Relaxed structures from a DFT study of interstitial N next to interstitial N in HfO2 (P21/c)

They can include metastable forms, forms that only their symmetry keeps from distorting, and reference structures, such as a clean host or a free molecule. Many lattices were held, and may come from another functional. Learned potentials proposed many of the starting structures, and made any amorphous part.

A supercell with the defect (32 Hf, 2 N and 64 O atoms), relaxed in r2SCAN:
98
Lattice="1.7293 0 -10.4475 9.3624 0 5.2101 -5.1136 -10.3633 0.0068" pbc="T T T"
O -1.305 -8.638 -9.652
Hf 0.398 -2.379 -9.317
Hf -2.478 -10.141 -8.941
O 4.341 -0.86 -8.653
O -0.764 -6.066 -8.649
O 1.022 -9.03 -7.939
O 1.047 -3.861 -7.923
O 1.551 -6.518 -7.743
O 1.555 -1.337 -7.746
O -1.763 -9.498 -7.032
O 3.362 -4.315 -7.026
Hf -0.024 -5.414 -6.749
Hf 5.092 -5.368 -6.749
Hf 5.046 -0.219 -6.724
Hf 2.203 -7.988 -6.333
Hf 2.178 -2.813 -6.302
Hf 7.312 -2.786 -6.298
O 3.924 -6.901 -6.068
O -1.182 -6.919 -6.022
O 3.907 -1.741 -6.035
O 8.948 -1.645 -5.861
O 0.623 -9.104 -5.334
O 5.741 -9.116 -5.348
O 0.625 -3.959 -5.317
O 5.744 -3.915 -5.342
O 1.13 -6.456 -5.117
O 6.223 -6.444 -5.126
O 1.176 -1.29 -5.147
O 6.202 -1.253 -5.1
O 2.964 -8.667 -4.497
O -2.164 -8.647 -4.408
O 2.942 -3.473 -4.416
O 8.046 -3.479 -4.405
Hf 4.658 -7.566 -4.162
Hf -0.459 -7.557 -4.129
Hf -0.456 -2.433 -4.141
Hf 4.652 -2.369 -4.133
Hf -3.369 -10.142 -3.708
Hf 1.753 -10.118 -3.713
Hf 1.771 -4.981 -3.704
Hf 6.872 -4.984 -3.712
O 3.481 -6.068 -3.428
O -1.636 -6.049 -3.411
O 3.474 -0.865 -3.426
O 8.578 -0.857 -3.407
O 5.318 -9.04 -2.762
O 0.187 -9.027 -2.711
O 0.196 -3.85 -2.729
O 5.302 -3.845 -2.734
O 0.681 -6.511 -2.496
O 5.785 -6.529 -2.516
O 0.653 -1.323 -2.51
O 5.8 -1.317 -2.487
O 2.596 -9.32 -1.954
O -2.626 -9.503 -1.81
O 7.585 -4.391 -1.819
O 2.5 -4.321 -1.807
Hf 9.368 -0.211 -1.605
Hf -0.902 -5.385 -1.525
Hf 4.231 -5.397 -1.531
Hf 4.217 -0.222 -1.527
Hf 6.45 -7.976 -1.105
Hf 1.32 -7.945 -1.081
Hf 1.324 -2.809 -1.095
Hf 6.45 -2.837 -1.122
O 8.249 -1.888 -0.965
O -2.07 -6.904 -0.819
O 3.048 -6.881 -0.794
O 3.034 -1.724 -0.82
O 4.926 -9.054 -0.159
O -0.238 -9.129 -0.106
O -0.264 -3.9 -0.111
O 4.854 -3.93 -0.116
O 0.22 -6.393 0.087
O 5.372 -6.418 0.102
O 0.241 -1.266 0.107
O 5.337 -1.295 0.129
N 2.525 -10.232 0.164
O 7.216 -3.529 0.728
O 2.042 -3.438 0.801
N 8.503 -0.127 0.832
O 1.898 -8.363 0.95
Hf -1.315 -7.55 1.067
Hf 3.785 -7.482 1.108
Hf 3.773 -2.384 1.083
Hf 0.883 -4.952 1.524
Hf 6.006 -4.951 1.512
Hf 0.786 -10.18 1.604
O 2.662 -5.941 1.779
O 7.474 -1.313 2.155
O 4.425 -8.987 2.495
O 4.452 -3.819 2.499
O 4.932 -6.491 2.717
O 4.865 -1.31 2.752
O 1.654 -9.503 3.38
O 6.764 -4.273 3.404
Hf 8.45 -0.283 3.74
Hf 5.565 -7.992 4.115

A supercell with the defect (32 Hf, 2 N and 64 O atoms), relaxed in HSE06:
98
Lattice="1.7293 0 -10.4475 9.3624 0 5.2101 -5.1136 -10.3633 0.0068" pbc="T T T"
O -1.294 -8.656 -9.673
Hf 0.397 -2.384 -9.325
Hf -2.47 -10.141 -8.95
O -0.776 -6.085 -8.63
O 4.331 -0.877 -8.636
O 1.029 -9.031 -7.94
O 1.054 -3.863 -7.93
O 1.541 -6.517 -7.733
O 1.553 -1.343 -7.748
O -1.752 -9.48 -7.054
O 3.37 -4.298 -7.041
Hf -0.027 -5.415 -6.747
Hf 5.085 -5.367 -6.745
Hf 5.041 -0.22 -6.721
Hf 2.203 -7.988 -6.327
Hf 2.18 -2.815 -6.296
Hf 7.315 -2.788 -6.3
O -1.191 -6.9 -6.001
O 3.912 -6.888 -6.049
O 3.894 -1.723 -6.014
O 8.941 -1.639 -5.853
O 5.75 -9.115 -5.36
O 0.633 -9.105 -5.336
O 0.636 -3.961 -5.32
O 5.754 -3.912 -5.349
O 1.121 -6.46 -5.107
O 6.211 -6.445 -5.117
O 1.162 -1.295 -5.144
O 6.192 -1.254 -5.089
O 2.968 -8.678 -4.499
O -2.149 -8.665 -4.427
O 2.953 -3.49 -4.432
O 8.057 -3.497 -4.425
Hf 4.653 -7.567 -4.162
Hf -0.462 -7.556 -4.126
Hf -0.471 -2.435 -4.13
Hf 4.648 -2.369 -4.131
Hf -3.36 -10.139 -3.709
Hf 1.757 -10.119 -3.705
Hf 1.774 -4.981 -3.702
Hf 6.877 -4.984 -3.712
O -1.649 -6.066 -3.392
O 3.473 -6.081 -3.413
O 3.464 -0.881 -3.408
O 8.571 -0.874 -3.395
O 5.327 -9.049 -2.776
O 0.199 -9.029 -2.715
O 0.203 -3.851 -2.735
O 5.314 -3.849 -2.741
O 0.669 -6.507 -2.487
O 5.775 -6.53 -2.508
O 0.642 -1.319 -2.508
O 5.788 -1.32 -2.477
O 2.597 -9.332 -1.938
O -2.614 -9.486 -1.829
O 7.595 -4.376 -1.834
O 2.511 -4.304 -1.824
Hf 9.385 -0.219 -1.622
Hf -0.91 -5.388 -1.524
Hf 4.227 -5.398 -1.532
Hf 4.214 -0.221 -1.525
Hf 6.459 -7.976 -1.107
Hf 1.323 -7.944 -1.074
Hf 1.328 -2.808 -1.096
Hf 6.455 -2.841 -1.121
O 8.241 -1.882 -0.943
O -2.083 -6.888 -0.8
O 3.038 -6.865 -0.781
O 3.021 -1.706 -0.802
O 4.945 -9.055 -0.178
O -0.233 -9.128 -0.111
O -0.254 -3.898 -0.118
O 4.864 -3.928 -0.124
O 0.205 -6.392 0.095
O 5.357 -6.419 0.111
O 0.229 -1.268 0.107
O 5.325 -1.291 0.138
N 2.541 -10.27 0.153
O 7.219 -3.543 0.722
O 2.052 -3.454 0.782
N 8.548 -0.06 0.785
O 1.898 -8.373 0.933
Hf -1.32 -7.55 1.068
Hf 3.771 -7.473 1.11
Hf 3.769 -2.382 1.082
Hf 6.006 -4.953 1.515
Hf 0.885 -4.949 1.526
Hf 0.786 -10.178 1.611
O 2.65 -5.951 1.799
O 7.479 -1.297 2.147
O 4.443 -8.978 2.484
O 4.46 -3.818 2.492
O 4.917 -6.483 2.727
O 4.856 -1.304 2.76
O 1.657 -9.492 3.373
O 6.769 -4.263 3.392
Hf 8.437 -0.29 3.734
Hf 5.566 -7.993 4.112

A supercell with the defect (32 Hf, 2 N and 64 O atoms), relaxed in PBEsol:
98
Lattice="1.7293 0 -10.4475 9.3624 0 5.2101 -5.1136 -10.3633 0.0068" pbc="T T T"
O -1.304 -8.637 -9.651
Hf 0.397 -2.368 -9.312
Hf -2.485 -10.135 -8.931
O 4.338 -0.86 -8.651
O -0.767 -6.062 -8.65
O 1.029 -9.028 -7.947
O 1.048 -3.857 -7.922
O 1.549 -6.519 -7.746
O 1.545 -1.33 -7.74
O -1.758 -9.496 -7.031
O 3.365 -4.314 -7.029
Hf -0.024 -5.42 -6.751
Hf 5.093 -5.376 -6.751
Hf 5.055 -0.225 -6.732
Hf 2.203 -7.993 -6.337
Hf 2.176 -2.812 -6.309
Hf 7.307 -2.792 -6.298
O 3.92 -6.898 -6.062
O -1.188 -6.92 -6.024
O 3.906 -1.74 -6.038
O 8.95 -1.645 -5.868
O 0.624 -9.102 -5.34
O 5.741 -9.114 -5.338
O 0.624 -3.956 -5.318
O 5.743 -3.916 -5.341
O 1.126 -6.453 -5.122
O 6.223 -6.442 -5.128
O 1.176 -1.291 -5.148
O 6.201 -1.251 -5.11
O 2.966 -8.666 -4.502
O -2.169 -8.648 -4.408
O 2.941 -3.472 -4.421
O 8.046 -3.475 -4.406
Hf 4.659 -7.559 -4.159
Hf -0.437 -2.436 -4.151
Hf -0.463 -7.551 -4.133
Hf 4.65 -2.362 -4.136
Hf -3.385 -10.141 -3.706
Hf 1.746 -10.11 -3.721
Hf 1.771 -4.977 -3.706
Hf 6.868 -4.976 -3.712
O 3.479 -6.066 -3.426
O -1.637 -6.044 -3.412
O 3.465 -0.866 -3.427
O 8.572 -0.85 -3.41
O 0.18 -9.025 -2.717
O 5.313 -9.033 -2.749
O 0.2 -3.851 -2.727
O 5.301 -3.843 -2.733
O 0.678 -6.51 -2.502
O 5.785 -6.527 -2.518
O 0.653 -1.329 -2.497
O 5.797 -1.318 -2.498
O 2.586 -9.313 -1.966
O -2.627 -9.503 -1.81
O 7.586 -4.388 -1.818
O 2.504 -4.319 -1.809
Hf 9.342 -0.204 -1.59
Hf -0.898 -5.388 -1.525
Hf 4.234 -5.401 -1.531
Hf 4.217 -0.225 -1.532
Hf 6.443 -7.985 -1.103
Hf 1.319 -7.95 -1.093
Hf 1.324 -2.815 -1.092
Hf 6.445 -2.837 -1.125
O 8.246 -1.888 -0.971
O -2.07 -6.903 -0.82
O 3.048 -6.88 -0.795
O 3.033 -1.723 -0.817
O -0.234 -9.126 -0.112
O 4.915 -9.059 -0.144
O -0.261 -3.901 -0.107
O 4.857 -3.929 -0.114
O 0.225 -6.397 0.088
O 5.373 -6.416 0.1
O 0.24 -1.264 0.116
O 5.339 -1.29 0.118
N 2.565 -10.253 0.178
O 7.216 -3.517 0.731
O 2.05 -3.441 0.802
O 1.925 -8.393 0.923
N 8.49 -0.203 0.923
Hf -1.314 -7.544 1.067
Hf 3.796 -7.483 1.104
Hf 3.779 -2.376 1.083
Hf 0.882 -4.947 1.524
Hf 6.005 -4.943 1.512
Hf 0.797 -10.169 1.583
O 2.652 -5.958 1.784
O 7.472 -1.307 2.162
O 4.424 -8.983 2.506
O 4.452 -3.82 2.5
O 4.935 -6.49 2.714
O 4.875 -1.312 2.739
O 1.663 -9.497 3.371
O 6.767 -4.272 3.403
Hf 8.46 -0.278 3.752
Hf 5.565 -7.994 4.118

A supercell with the defect (32 Hf, 2 N and 64 O atoms), relaxed in RPBE:
98
Lattice="1.7293 0 -10.4475 9.3624 0 5.2101 -5.1136 -10.3633 0.0068" pbc="T T T"
O -1.328 -8.599 -9.615
Hf 0.403 -2.379 -9.315
Hf -2.48 -10.14 -8.94
O -0.743 -6.028 -8.683
O 4.37 -0.819 -8.69
O 1 -9.024 -7.925
O 1.038 -3.859 -7.915
O 1.564 -6.519 -7.754
O 1.574 -1.34 -7.754
O -1.789 -9.538 -6.992
O 3.342 -4.357 -6.991
Hf -0.021 -5.413 -6.751
Hf 5.1 -5.371 -6.752
Hf 5.048 -0.22 -6.721
Hf 2.201 -7.985 -6.336
Hf 2.18 -2.816 -6.305
Hf 7.306 -2.79 -6.291
O -1.154 -6.958 -6.058
O 3.949 -6.933 -6.105
O 3.933 -1.782 -6.07
O 8.965 -1.671 -5.883
O 0.609 -9.108 -5.322
O 5.729 -9.119 -5.341
O 0.614 -3.961 -5.311
O 5.728 -3.922 -5.329
O 1.195 -1.28 -5.156
O 1.146 -6.45 -5.126
O 6.24 -6.44 -5.137
O 6.215 -1.251 -5.108
O 2.949 -8.637 -4.479
O -2.186 -8.61 -4.371
O 2.92 -3.439 -4.38
O 8.022 -3.447 -4.367
Hf 4.663 -7.566 -4.166
Hf -0.445 -2.426 -4.151
Hf -0.452 -7.558 -4.129
Hf 4.657 -2.369 -4.131
Hf -3.37 -10.141 -3.711
Hf 1.752 -10.116 -3.716
Hf 1.769 -4.981 -3.701
Hf 6.866 -4.983 -3.709
O 3.502 -6.038 -3.456
O 3.499 -0.83 -3.46
O -1.611 -6.018 -3.444
O 8.6 -0.829 -3.438
O 5.311 -9.031 -2.754
O 0.175 -9.026 -2.696
O 0.184 -3.847 -2.721
O 5.286 -3.839 -2.72
O 0.699 -6.521 -2.503
O 5.798 -6.531 -2.525
O 0.665 -1.329 -2.525
O 5.82 -1.315 -2.495
O 2.605 -9.317 -1.962
O -2.65 -9.54 -1.775
O 2.477 -4.358 -1.769
O 7.563 -4.423 -1.786
Hf 9.374 -0.21 -1.603
Hf -0.897 -5.386 -1.529
Hf 4.234 -5.4 -1.527
Hf 4.221 -0.224 -1.526
Hf 1.316 -7.952 -1.077
Hf 6.448 -7.975 -1.105
Hf 1.319 -2.81 -1.096
Hf 6.451 -2.833 -1.12
O 8.269 -1.903 -0.999
O -2.048 -6.938 -0.853
O 3.056 -1.763 -0.857
O 3.064 -6.914 -0.812
O -0.253 -9.132 -0.094
O 4.913 -9.054 -0.148
O -0.279 -3.904 -0.103
O 4.841 -3.933 -0.104
O 0.235 -6.389 0.076
O 5.388 -6.416 0.092
O 0.258 -1.262 0.097
O 5.349 -1.295 0.12
N 2.477 -10.175 0.158
O 7.209 -3.51 0.743
O 2.015 -3.397 0.839
N 8.458 -0.149 0.814
O 1.872 -8.328 1.005
Hf -1.311 -7.547 1.067
Hf 3.788 -7.49 1.108
Hf 3.776 -2.386 1.083
Hf 0.883 -4.955 1.523
Hf 6.005 -4.951 1.51
Hf 0.775 -10.179 1.613
O 2.693 -5.901 1.741
O 7.467 -1.315 2.146
O 4.396 -9.004 2.5
O 4.442 -3.819 2.51
O 4.951 -6.507 2.705
O 4.871 -1.321 2.747
O 1.634 -9.53 3.413
O 6.746 -4.302 3.433
Hf 8.459 -0.28 3.737
Hf 5.564 -7.995 4.117
